Relaxed structures: Fd-3m Y2Ti2O7(100) on C2/c BiVO4(010)

1 cell of Y2Ti2O7(100) on 2 of BiVO4(010), with [011] along [100]; the film is strained by +1.6% and +1.4% in the plane and −0.9% along its normal. The learned potential PET-MAD placed the film on the substrate, for up to three pairs of terminations. DFT then relaxed up to 6 Å on each side of the interface, with the rest of the substrate held and the rest of the film rigid, and the same atoms of each slab alone.

The interface (16 Bi, 120 O, 16 Ti, 16 V and 16 Y atoms), relaxed in r2SCAN+rVV10:
184
Lattice="-5.1087 5.1177 0 -5.112 -5.1177 0 0 0 57.6" pbc="T T F"
O -4.595 -1.139 6.508
O -8.204 1.145 6.503
O -3.094 1.145 6.503
O -4.593 3.979 6.508
V -8.945 0.001 7.445
V -3.835 0.001 7.445
Bi -6.381 -2.555 7.479
Bi -6.38 2.562 7.479
O -7.616 -0.827 8.332
O -2.506 -0.827 8.332
O -5.147 -4.286 8.351
O -5.145 0.831 8.351
O -5.132 -1.796 9.284
O -7.636 1.801 9.291
O -2.525 1.801 9.291
O -5.131 3.321 9.284
V -3.833 -2.56 10.186
Bi -6.386 -0.001 10.188
Bi -1.275 -0.001 10.188
V -3.831 2.557 10.186
O -4.519 -3.791 11.132
O -8.263 -1.323 11.126
O -3.153 -1.323 11.126
O -4.517 1.327 11.132
O -5.676 -1.288 12.234
O -7.1 1.288 12.234
O -1.99 1.288 12.234
O -5.674 3.829 12.234
V -6.389 -2.559 13.156
Bi -8.943 0 13.151
Bi -3.833 0 13.151
V -6.387 2.559 13.156
O -5.112 -3.282 14.072
O -7.666 -1.835 14.072
O -2.555 -1.835 14.072
O -5.11 1.835 14.072
O -5.111 -0.724 15.111
O -7.665 0.723 15.111
O -2.555 0.723 15.111
O -5.109 4.394 15.111
Bi -3.834 -2.559 16.032
V -6.388 0 16.027
V -1.278 0 16.027
Bi -3.832 2.559 16.032
O -5.676 -3.847 16.948
O -7.101 -1.271 16.948
O -1.991 -1.271 16.948
O -5.675 1.271 16.948
O -4.546 -1.271 18.016
O -8.23 1.271 18.016
O -3.12 1.271 18.016
O -4.544 3.847 18.016
Bi -6.389 -2.559 18.933
V -8.943 0 18.938
V -3.833 0 18.938
Bi -6.387 2.559 18.933
O -5.112 -4.394 19.854
O -7.666 -0.724 19.854
O -2.556 -0.723 19.854
O -5.11 0.723 19.854
O -5.111 -1.835 20.893
O -7.665 1.835 20.893
O -2.555 1.835 20.893
O -5.109 3.282 20.893
V -3.834 -2.559 21.809
Bi -6.388 0 21.814
Bi -1.278 0 21.814
V -3.832 2.559 21.809
O -4.547 -3.829 22.73
O -8.231 -1.288 22.73
O -3.12 -1.288 22.73
O -4.545 1.288 22.73
O -5.648 -1.301 23.764
O -7.128 1.246 23.818
O -1.947 1.331 23.805
O -5.699 3.814 23.797
V -6.366 -2.52 24.72
Bi -8.992 -0.057 24.697
Bi -3.825 0.046 24.75
V -6.438 2.545 24.712
O -2.649 -1.906 25.616
O -7.643 -1.771 25.578
O -5.2 1.823 25.639
O -5.085 -3.289 25.661
O -5.092 -0.776 26.519
O -5.48 4.448 26.64
O -2.699 0.896 26.67
O -7.788 0.621 26.885
Bi -3.883 -2.699 27.444
V -6.279 -0.055 27.564
V -1.423 0.112 27.676
Bi -3.84 2.51 27.694
O -5.456 1.134 28.426
O -5.517 -3.913 28.561
O -6.601 -1.312 28.623
O -2.229 -1.076 28.614
O -2.894 1.603 29.29
Ti -6.523 -2.679 30.335
Y -3.464 -0.285 30.473
O -4.722 -2.331 30.954
O -7.324 -1.421 31.267
O -4.885 0.86 31.542
O -1.915 1.072 31.452
O -4.978 4.203 31.503
O -2.569 -1.443 32.12
Y -3.895 2.55 32.511
Ti -1.038 -0.281 32.631
Ti -3.922 -2.612 32.743
Y -6.338 -0.03 32.819
O -5.09 -3.987 33.527
O -7.671 1.56 33.737
O -4.771 -1.418 33.803
O -7.701 -1.435 33.953
O -2.586 0.652 33.968
O -5.517 3.628 33.965
O -5.19 1.089 34.507
Y -6.475 -2.771 35.144
Y -8.984 -0.218 35.197
Ti -3.776 -0.092 35.154
Ti -6.41 2.377 35.207
O -2.609 -1.46 35.963
O -5.162 -4.019 36.419
O -5.162 -0.996 36.42
O -7.249 1.099 36.418
O -3.071 1.103 36.416
O -5.163 3.192 36.419
O -7.717 -1.459 36.873
Y -3.886 -2.739 37.667
Ti -6.441 -0.178 37.667
Y -1.331 -0.181 37.666
Ti -3.885 2.38 37.666
O -5.16 1.099 38.459
O -5.625 -1.457 38.916
O -2.606 -1.46 38.915
O -7.719 0.631 38.914
O -2.604 1.563 38.913
O -4.695 3.656 38.916
O -5.164 -4.019 39.371
Ti -6.441 -2.738 40.162
Ti -8.998 -0.18 40.164
Y -3.884 -0.18 40.162
Y -6.439 2.378 40.164
O -7.72 -1.461 40.956
O -5.165 -1.926 41.412
O -8.182 1.103 41.409
O -5.161 1.099 41.412
O -2.139 1.099 41.411
O -5.16 4.122 41.413
O -2.606 -1.459 41.866
Ti -3.886 -2.737 42.659
Y -6.441 -0.181 42.659
Ti -1.33 -0.178 42.66
Y -3.884 2.379 42.66
O -5.162 -4.019 43.452
O -7.717 -1.46 43.908
O -4.697 -1.462 43.909
O -2.609 0.631 43.907
O -7.715 1.563 43.906
O -5.623 3.661 43.909
O -5.162 1.099 44.364
Y -6.412 -2.783 45.126
Ti -3.871 -0.242 45.135
Ti -6.51 2.271 45.143
Y -8.973 -0.144 45.202
O -2.61 -1.45 45.821
O -7.155 0.952 46.219
O -5.165 -1.157 46.399
O -5.233 -4.06 46.461
O -5.279 3.229 46.584
O -7.83 -1.581 46.729
O -3.11 0.979 46.657
Ti -6.474 -0.445 47.558
Y -1.534 -0.35 47.594
Ti -4.083 2.343 47.611
Y -4.341 -2.688 48.025
O -5.268 1.007 48.233
O -7.921 0.596 48.565
O -2.502 -1.777 48.944
O -6.019 -1.559 48.855
O -5.349 -4.438 49.26
O -4.308 3.127 49.362
Ti -8.978 -0.17 49.835
Y -6.519 1.787 49.84
O -7.992 0.63 51.09

The strained slab of Fd-3m Y2Ti2O7(100) alone (56 O, 16 Ti and 16 Y atoms), relaxed in r2SCAN+rVV10:
88
Lattice="-5.1087 5.1177 0 -5.112 -5.1177 0 0 0 35.84" pbc="T T F"
O -2.184 1.382 6.998
Ti -6.49 -2.748 8.248
Y -3.313 -0.092 8.23
O -4.674 -2.339 8.732
O -7.347 -1.276 8.835
O -4.864 0.981 9.158
O -5.114 4.484 9.224
O -2.122 1.306 9.521
O -2.569 -1.34 9.86
Y -3.967 2.82 10.071
Ti -3.885 -2.546 10.475
Ti -1.097 -0.153 10.533
Y -6.3 0.011 10.493
O -5.064 -3.918 11.36
O -7.62 1.607 11.425
O -4.772 -1.355 11.516
O -7.706 -1.394 11.628
O -5.497 3.653 11.691
O -2.501 0.546 11.858
O -5.208 1.094 12.269
Y -6.512 -2.769 12.883
Ti -3.811 -0.12 12.944
Ti -6.418 2.352 12.945
Y -8.991 -0.226 12.966
O -2.641 -1.465 13.721
O -5.194 -4.024 14.176
O -5.194 -1 14.177
O -7.281 1.095 14.175
O -3.103 1.098 14.173
O -5.195 3.187 14.176
O -7.749 -1.463 14.631
Y -3.918 -2.743 15.425
Ti -6.473 -0.183 15.425
Y -1.363 -0.185 15.423
Ti -3.917 2.376 15.423
O -5.192 1.094 16.216
O -5.657 -1.461 16.674
O -2.638 -1.465 16.673
O -7.751 0.626 16.671
O -2.636 1.559 16.671
O -4.727 3.652 16.674
O -5.196 -4.024 17.128
Ti -6.473 -2.742 17.92
Ti -9.03 -0.184 17.922
Y -3.916 -0.184 17.92
Y -6.471 2.374 17.922
O -7.752 -1.465 18.714
O -5.197 -1.931 19.169
O -8.214 1.098 19.166
O -5.193 1.094 19.169
O -2.171 1.095 19.168
O -5.192 4.117 19.17
O -2.638 -1.463 19.624
Ti -3.918 -2.742 20.416
Y -6.473 -0.185 20.416
Ti -1.362 -0.183 20.418
Y -3.916 2.374 20.418
O -5.194 -4.023 21.209
O -7.749 -1.465 21.666
O -4.729 -1.466 21.667
O -2.641 0.626 21.665
O -7.747 1.559 21.664
O -5.655 3.657 21.667
O -5.194 1.094 22.121
Y -6.444 -2.788 22.884
Ti -3.903 -0.246 22.893
Ti -6.542 2.266 22.901
Y -9.005 -0.149 22.96
O -2.642 -1.454 23.579
O -7.187 0.948 23.977
O -5.265 -4.065 24.218
O -5.197 -1.161 24.157
O -5.311 3.224 24.341
O -3.142 0.975 24.414
O -7.862 -1.585 24.486
Ti -6.506 -0.45 25.315
Y -1.566 -0.355 25.352
Ti -4.115 2.339 25.369
Y -4.373 -2.693 25.782
O -5.3 1.003 25.99
O -7.953 0.591 26.323
O -6.051 -1.563 26.612
O -2.534 -1.782 26.702
O -5.381 -4.442 27.018
O -4.34 3.122 27.12
Ti -9.01 -0.174 27.592
Y -6.551 1.783 27.598
O -8.024 0.626 28.847

The interface (16 Bi, 120 O, 16 Ti, 16 V and 16 Y atoms), relaxed in r2SCAN+rVV10:
184
Lattice="-5.1087 5.1177 0 -5.112 -5.1177 0 0 0 60.48" pbc="T T F"
O -7.814 1.825 7.838
O -2.704 1.825 7.838
O -4.989 -1.79 7.867
O -4.987 3.327 7.867
V -3.837 -2.558 8.793
Bi -6.379 -0.02 8.825
Bi -1.269 -0.02 8.825
V -3.836 2.559 8.793
O -4.661 -3.889 9.679
O -8.112 -1.245 9.691
O -3.001 -1.245 9.691
O -4.659 1.229 9.679
O -5.63 -1.258 10.637
O -7.146 1.259 10.636
O -2.035 1.259 10.636
O -5.629 3.86 10.637
V -6.392 -2.56 11.535
Bi -8.941 0.001 11.539
Bi -3.83 0.001 11.539
V -6.391 2.558 11.535
O -5.154 -3.247 12.476
O -7.625 -1.872 12.481
O -2.515 -1.872 12.481
O -5.153 1.871 12.476
O -5.111 -0.724 13.567
O -7.665 0.723 13.567
O -2.555 0.723 13.567
O -5.109 4.394 13.567
Bi -3.834 -2.559 14.488
V -6.388 0 14.483
V -1.278 0 14.483
Bi -3.832 2.559 14.488
O -5.676 -3.847 15.405
O -7.101 -1.271 15.405
O -1.991 -1.271 15.405
O -5.675 1.271 15.405
O -4.546 -1.271 16.473
O -8.23 1.271 16.473
O -3.12 1.271 16.473
O -4.544 3.847 16.473
Bi -6.389 -2.559 17.39
V -8.943 0 17.395
V -3.833 0 17.395
Bi -6.387 2.559 17.39
O -5.112 -4.394 18.311
O -7.666 -0.724 18.311
O -2.556 -0.723 18.311
O -5.11 0.723 18.311
O -5.111 -1.835 19.35
O -7.665 1.835 19.35
O -2.555 1.835 19.35
O -5.109 3.282 19.35
V -3.834 -2.559 20.266
Bi -6.388 0 20.271
Bi -1.278 0 20.271
V -3.832 2.559 20.266
O -4.547 -3.829 21.187
O -8.231 -1.288 21.187
O -3.12 -1.288 21.187
O -4.545 1.288 21.187
O -5.676 -1.288 22.255
O -7.1 1.288 22.255
O -1.99 1.288 22.255
O -5.674 3.829 22.255
V -6.389 -2.559 23.177
Bi -8.943 0 23.172
Bi -3.833 0 23.172
V -6.387 2.559 23.177
O -5.112 -3.282 24.093
O -7.666 -1.835 24.093
O -2.555 -1.835 24.093
O -5.11 1.835 24.093
O -5.127 -0.718 25.128
O -5.162 4.394 25.103
O -7.689 0.708 25.165
O -2.582 0.74 25.154
Bi -3.811 -2.582 26.026
V -1.283 0.002 26.04
V -6.383 -0.009 26.06
Bi -3.821 2.535 26.088
O -5.626 -3.861 26.916
O -7.073 -1.29 26.997
O -1.983 -1.268 26.984
O -5.678 1.257 26.964
O -3.153 1.287 27.973
O -4.624 -1.258 28.079
O -8.165 1.375 28.068
O -4.463 3.998 28.104
Bi -6.248 -2.544 28.906
V -3.817 0.045 28.949
V -8.746 0.001 29.034
Bi -6.532 2.63 28.976
O -7.455 -0.871 29.846
O -2.525 -0.645 29.78
O -4.896 0.825 30.036
O -4.745 -4.509 30.159
O -7.53 1.709 30.732
O -5.203 -1.998 30.81
Ti -4.03 -3.128 31.645
Y -6.191 -0.079 31.678
O -5.039 -4.199 32.841
O -3.942 -1.529 32.872
O -7.309 -1.479 33.047
O -7.592 1.352 33.122
O -5.074 0.795 33.623
Y -8.779 -0.361 34.135
Y -6.331 -2.977 34.208
Ti -3.882 -0.551 34.327
Ti -6.442 1.887 34.404
O -2.452 -1.782 35.164
O -2.824 0.832 35.263
O -4.96 2.941 35.326
O -5.082 -1.399 35.442
O -5.019 -4.321 35.536
O -7.178 0.717 35.568
O -7.559 -1.798 36.074
Ti -3.718 2.134 36.633
Y -1.202 -0.506 36.658
Y -3.775 -3.094 36.753
Ti -6.273 -0.525 36.857
O -5.016 0.739 37.516
O -5.48 -1.824 37.969
O -2.459 -1.82 37.971
O -7.569 0.275 37.972
O -2.461 1.205 37.971
O -4.546 3.297 37.97
O -5.015 -4.38 38.426
Ti -6.294 -3.102 39.219
Ti -8.848 -0.543 39.22
Y -3.739 -0.54 39.219
Y -6.292 2.018 39.22
O -7.569 -1.82 40.012
O -5.013 -2.284 40.466
O -8.032 0.735 40.469
O -5.013 0.739 40.468
O -1.994 0.74 40.469
O -5.016 3.766 40.467
O -2.46 -1.82 40.923
Ti -3.739 -3.101 41.715
Y -6.292 -0.542 41.715
Ti -1.185 -0.541 41.717
Y -3.737 2.018 41.717
O -5.018 -4.378 42.509
O -7.569 -1.82 42.964
O -4.547 -1.82 42.964
O -2.459 0.275 42.966
O -7.572 1.205 42.965
O -5.479 3.294 42.962
O -5.013 0.738 43.419
Y -6.294 -3.1 44.213
Y -8.849 -0.54 44.212
Ti -3.738 -0.543 44.213
Ti -6.293 2.016 44.212
O -2.459 -1.82 45.005
O -5.015 -4.378 45.461
O -5.017 -1.352 45.46
O -7.104 0.74 45.462
O -2.921 0.735 45.462
O -5.012 2.833 45.459
O -7.571 -1.82 45.917
Ti -3.711 2.041 46.558
Y -1.196 -0.556 46.667
Y -3.746 -3.103 46.791
Ti -6.217 -0.462 46.813
O -4.997 0.756 47.374
O -2.43 -1.789 47.901
O -2.507 1.158 47.905
O -4.593 3.246 47.906
O -5.383 -1.743 48.161
O -7.491 0.369 48.165
O -4.984 -4.351 48.301
Ti -6.464 -3.196 49.076
Ti -8.936 -0.719 49.078
Y -3.657 -0.471 49.254
Y -6.223 2.105 49.257
O -7.602 -1.857 49.911
O -1.73 0.75 50.355
O -4.803 0.951 50.401
O -5.002 4.029 50.353
O -2.55 -1.907 50.628
Y -3.664 2.084 51.747
Ti -1.472 -0.832 51.752
O -2.548 0.326 52.646
O -5.424 3.208 52.643

The strained slab of Fd-3m Y2Ti2O7(100) alone (56 O, 16 Ti and 16 Y atoms), relaxed in r2SCAN+rVV10:
88
Lattice="-5.1087 5.1177 0 -5.112 -5.1177 0 0 0 35.84" pbc="T T F"
O -7.996 1.245 6.95
O -5.142 -1.702 7.259
Y -6.411 -0.043 7.933
Ti -3.911 -2.81 7.977
O -3.272 -1.188 9.021
O -5.025 -3.89 9.096
O -7.457 -1.403 9.254
O -7.545 1.502 9.379
O -5.127 0.699 9.816
Y -8.876 -0.174 10.296
Y -6.46 -2.911 10.463
Ti -3.787 -0.53 10.537
Ti -6.39 1.876 10.692
O -2.462 -1.819 11.505
O -2.865 0.837 11.505
O -4.946 2.951 11.543
O -5.098 -1.422 11.598
O -5.1 -4.293 11.763
O -7.219 0.677 11.779
O -7.55 -1.84 12.364
Y -1.19 -0.537 12.914
Ti -3.731 2.108 12.91
Y -3.806 -3.071 12.97
Ti -6.29 -0.552 13.063
O -5.027 0.727 13.753
O -5.491 -1.837 14.205
O -2.47 -1.833 14.208
O -7.58 0.262 14.209
O -2.472 1.192 14.208
O -4.556 3.285 14.207
O -5.026 -4.393 14.663
Ti -6.305 -3.114 15.455
Ti -8.859 -0.556 15.457
Y -3.749 -0.553 15.455
Y -6.303 2.005 15.457
O -7.58 -1.833 16.248
O -5.024 -2.297 16.703
O -8.043 0.723 16.706
O -5.024 0.726 16.705
O -2.004 0.728 16.706
O -5.027 3.753 16.703
O -2.471 -1.833 17.16
Ti -3.75 -3.114 17.952
Y -6.303 -0.554 17.952
Ti -1.196 -0.554 17.954
Y -3.748 2.006 17.953
O -5.029 -4.391 18.746
O -7.58 -1.833 19.201
O -4.558 -1.833 19.2
O -2.47 0.262 19.202
O -7.582 1.192 19.201
O -5.489 3.281 19.198
O -5.024 0.725 19.656
Y -6.305 -3.113 20.45
Y -8.86 -0.553 20.448
Ti -3.749 -0.556 20.45
Ti -6.303 2.003 20.448
O -2.47 -1.833 21.241
O -5.026 -4.391 21.698
O -5.028 -1.365 21.697
O -7.115 0.728 21.699
O -2.932 0.723 21.699
O -5.023 2.82 21.696
O -7.582 -1.833 22.153
Ti -3.722 2.028 22.795
Y -1.206 -0.569 22.904
Y -3.756 -3.116 23.028
Ti -6.228 -0.475 23.05
O -5.008 0.743 23.611
O -2.441 -1.802 24.138
O -2.518 1.145 24.142
O -4.604 3.233 24.142
O -5.394 -1.756 24.398
O -7.502 0.356 24.401
O -4.995 -4.363 24.538
Ti -6.475 -3.209 25.313
Ti -8.947 -0.731 25.314
Y -3.668 -0.483 25.491
Y -6.233 2.092 25.494
O -7.613 -1.87 26.147
O -1.741 0.737 26.592
O -4.814 0.939 26.637
O -5.013 4.017 26.59
O -2.561 -1.92 26.864
Ti -1.483 -0.845 27.988
Y -3.675 2.072 27.984
O -2.558 0.313 28.883
O -5.435 3.195 28.88

The interface (16 Bi, 120 O, 16 Ti, 16 V and 16 Y atoms), relaxed in r2SCAN+rVV10:
184
Lattice="-5.1087 5.1177 0 -5.112 -5.1177 0 0 0 60.48" pbc="T T F"
O -8.204 1.145 7.848
O -3.094 1.145 7.848
O -4.595 -1.139 7.853
O -4.593 3.979 7.853
Bi -6.381 -2.555 8.824
V -8.945 0.001 8.79
V -3.835 0.001 8.79
Bi -6.38 2.562 8.824
O -5.147 -4.286 9.696
O -7.616 -0.827 9.676
O -2.506 -0.827 9.676
O -5.145 0.831 9.696
O -5.132 -1.796 10.629
O -7.636 1.801 10.636
O -2.525 1.801 10.636
O -5.131 3.321 10.629
V -3.833 -2.56 11.531
Bi -6.386 -0.001 11.533
Bi -1.275 -0.001 11.533
V -3.831 2.557 11.531
O -4.519 -3.791 12.477
O -8.263 -1.323 12.471
O -3.153 -1.323 12.471
O -4.517 1.327 12.477
O -5.676 -1.288 13.579
O -7.1 1.288 13.579
O -1.99 1.288 13.579
O -5.674 3.829 13.579
V -6.389 -2.559 14.501
Bi -8.943 0 14.496
Bi -3.833 0 14.496
V -6.387 2.559 14.501
O -5.112 -3.282 15.417
O -7.666 -1.835 15.417
O -2.555 -1.835 15.417
O -5.11 1.835 15.417
O -5.111 -0.724 16.455
O -7.665 0.723 16.455
O -2.555 0.723 16.455
O -5.109 4.394 16.455
Bi -3.834 -2.559 17.376
V -6.388 0 17.371
V -1.278 0 17.371
Bi -3.832 2.559 17.376
O -5.676 -3.847 18.293
O -7.101 -1.271 18.293
O -1.991 -1.271 18.293
O -5.675 1.271 18.293
O -4.546 -1.271 19.361
O -8.23 1.271 19.361
O -3.12 1.271 19.361
O -4.544 3.847 19.361
Bi -6.389 -2.559 20.278
V -8.943 0 20.283
V -3.833 0 20.283
Bi -6.387 2.559 20.278
O -5.112 -4.394 21.199
O -7.666 -0.724 21.199
O -2.556 -0.723 21.199
O -5.11 0.723 21.199
O -5.111 -1.835 22.238
O -7.665 1.835 22.238
O -2.555 1.835 22.238
O -5.109 3.282 22.238
V -3.834 -2.559 23.154
Bi -6.388 0 23.159
Bi -1.278 0 23.159
V -3.832 2.559 23.154
O -4.547 -3.829 24.075
O -8.231 -1.288 24.075
O -3.12 -1.288 24.075
O -4.545 1.288 24.075
O -7.106 1.337 25.102
O -1.988 1.299 25.129
O -5.686 -1.258 25.168
O -5.652 3.863 25.154
Bi -3.856 -0.023 26.024
V -6.384 2.564 26.039
V -6.397 -2.564 26.062
Bi -8.966 -0.012 26.089
O -5.126 1.791 26.912
O -5.127 -3.272 26.965
O -7.681 -1.871 26.997
O -2.546 -1.848 26.981
O -5.098 4.437 27.964
O -5.016 -0.782 28.057
O -7.509 0.633 28.09
O -2.538 0.792 28.071
V -1.231 -0.012 28.941
Bi -3.823 2.42 28.897
Bi -3.76 -2.414 28.965
V -6.39 -0.197 29.023
O -7.263 -1.485 29.838
O -1.917 -1.303 29.775
O -5.565 -4.048 30.024
O -5.784 0.911 30.145
O -4.684 -1.412 30.72
O -3.272 1.374 30.805
Ti -4.398 0.194 31.636
Y -6.468 -2.75 31.666
O -5.469 1.204 32.83
O -2.797 0.09 32.855
O -7.871 -1.635 33.036
O -5.041 -1.35 33.112
O -5.601 -3.867 33.614
Y -6.754 -0.162 34.123
Y -4.259 2.508 34.196
Ti -1.83 0.053 34.316
Ti -4.507 -2.499 34.395
O -3.064 -1.377 35.157
O -8.566 1.135 35.317
O -5.561 4.113 35.25
O -2.684 1.256 35.428
O -5.6 1.191 35.524
O -5.679 -1.763 35.557
O -8.192 -1.383 36.063
Ti -9.375 -0.112 36.622
Y -6.903 2.483 36.649
Y -4.371 -0.052 36.74
Ti -6.92 -2.671 36.845
O -5.661 -3.93 37.505
O -6.123 -1.367 37.957
O -3.102 -1.371 37.96
O -8.215 0.722 37.96
O -3.102 1.652 37.961
O -5.189 3.747 37.959
O -5.657 1.189 38.415
Y -4.383 -2.651 39.207
Ti -6.936 -0.09 39.207
Y -1.826 -0.091 39.209
Ti -4.38 2.469 39.209
O -8.212 -1.371 40
O -5.658 -3.93 40.457
O -5.656 -0.907 40.455
O -7.747 1.186 40.458
O -3.564 1.191 40.458
O -5.659 3.278 40.455
O -3.104 -1.371 40.912
Y -6.936 -2.65 41.704
Y -9.491 -0.092 41.706
Ti -4.381 -0.09 41.703
Ti -6.938 2.468 41.706
O -5.66 1.187 42.498
O -8.213 -1.371 42.953
O -5.191 -1.371 42.952
O -3.105 0.722 42.953
O -8.212 1.652 42.954
O -6.122 3.75 42.95
O -5.658 -3.929 43.408
Ti -4.382 -2.648 44.202
Y -6.936 -0.091 44.202
Ti -1.826 -0.09 44.2
Y -4.381 2.467 44.2
O -3.102 -1.371 44.993
O -5.661 -1.839 45.448
O -5.657 1.187 45.45
O -5.655 4.211 45.448
O -8.675 1.191 45.451
O -2.637 1.186 45.451
O -8.214 -1.371 45.905
Ti -9.466 -0.114 46.547
Y -6.948 2.483 46.656
Ti -6.861 -2.729 46.802
Y -4.388 -0.088 46.78
O -5.642 -3.947 47.363
O -3.073 -1.402 47.89
O -8.261 0.768 47.894
O -5.236 3.798 47.894
O -6.026 -1.448 48.15
O -3.024 1.557 48.153
O -5.625 1.16 48.29
Ti -7.106 0.005 49.065
Ti -4.468 2.645 49.066
Y -4.301 -2.72 49.243
Y -1.756 -0.178 49.246
O -8.245 -1.334 49.899
O -7.484 1.177 50.344
O -5.646 3.015 50.342
O -5.448 -4.143 50.389
O -3.193 -1.284 50.617
Y -9.418 -0.158 51.736
Ti -7.225 2.759 51.741
O -8.301 1.6 52.635
O -6.067 3.837 52.632
